Relaxed structures: In0.5Ga0.5As0.125Sb0.875/In0.9375Al0.0625Sb on In0.5625Al0.4375Sb(001)

Each layer is strained to the substrate's lattice, and an alloy is one quasirandom cell.

A superlattice of the two layers (AlAs3Ga10In37Sb45), relaxed in r2SCAN:
96
Lattice="9.0057 0 0 0 9.0057 0 0 0 38.3837" pbc="T T T"
In 0.042 4.513 0.739
In 4.468 4.502 0.723
In 0.127 8.985 0.824
Ga 4.37 8.977 0.783
Sb 6.635 0.003 2.199
Sb 6.752 4.489 2.326
As 2.375 8.921 2.312
Sb 2.265 4.589 2.433
Ga 2.309 6.891 3.804
In 2.32 2.121 3.856
In 6.694 2.201 3.921
In 6.722 6.796 3.894
Sb 0.129 6.882 5.337
Sb 0.017 2.13 5.455
Sb 4.393 6.78 5.467
Sb 4.489 2.248 5.645
In 0.046 4.538 6.923
Ga 4.451 4.577 7.011
Ga 0.039 8.971 6.956
Ga 4.474 8.951 7.018
Sb 6.784 8.894 8.383
Sb 6.681 4.62 8.484
Sb 2.231 8.986 8.48
Sb 2.32 4.517 8.584
Ga 2.278 2.213 9.946
In 6.721 2.207 9.975
Ga 2.176 6.787 10.005
Ga 6.832 6.807 10.012
As 0.017 6.78 11.316
Sb 0.118 2.241 11.446
Sb 4.486 6.865 11.419
Sb 4.374 2.116 11.555
In 0.051 4.651 12.896
In 4.464 4.539 12.985
In 0.117 8.871 12.972
Ga 4.363 8.932 13.083
Sb 6.675 8.975 14.431
Sb 6.785 4.524 14.521
As 2.316 8.866 14.542
Sb 2.232 4.632 14.647
In 2.251 2.124 16.01
In 6.769 2.216 16.094
Ga 2.279 6.881 16.079
In 6.744 6.782 16.158
Sb 0.031 2.208 17.716
Sb 4.484 2.237 17.703
Sb 0.123 6.815 17.65
Sb 4.391 6.789 17.687
In 0.057 4.528 19.292
In 4.452 4.516 19.334
In 4.483 0.006 19.382
In 0.026 8.994 19.4
Sb 6.768 4.522 20.928
Sb 2.242 4.489 21.046
Sb 6.752 8.998 21.012
Sb 2.259 0.022 21.074
In 6.759 2.28 22.629
In 2.25 2.262 22.747
In 6.755 6.735 22.652
In 2.254 6.751 22.687
Sb 4.515 6.748 24.327
Sb 8.996 6.752 24.324
Sb 4.546 2.261 24.356
Sb 8.965 2.259 24.36
In 4.531 4.519 26.01
In 8.977 4.522 26.007
In 4.533 8.992 26.001
In 8.975 8.991 26
Sb 2.249 0 27.627
Sb 2.249 4.504 27.624
Sb 6.756 4.593 27.714
Sb 6.756 8.916 27.717
In 2.244 2.257 29.282
In 6.758 2.254 29.271
In 2.247 6.749 29.29
Al 6.755 6.75 29.281
Sb 4.596 6.744 30.847
Sb 4.507 2.259 30.921
Sb 8.997 2.267 30.94
Sb 8.908 6.734 30.861
In 4.525 8.985 32.53
In 8.979 8.982 32.536
In 4.538 4.52 32.564
In 8.96 4.521 32.604
Sb 6.749 0.01 34.22
Sb 2.266 4.517 34.195
Sb 2.25 8.982 34.151
Sb 6.727 4.489 34.318
In 2.268 2.229 35.813
In 2.266 6.768 35.849
In 6.723 6.799 35.914
In 6.726 2.2 35.964
Sb 0.054 2.224 37.521
Sb 0.019 6.774 37.5
Sb 4.432 2.127 37.596
Sb 4.464 6.852 37.574
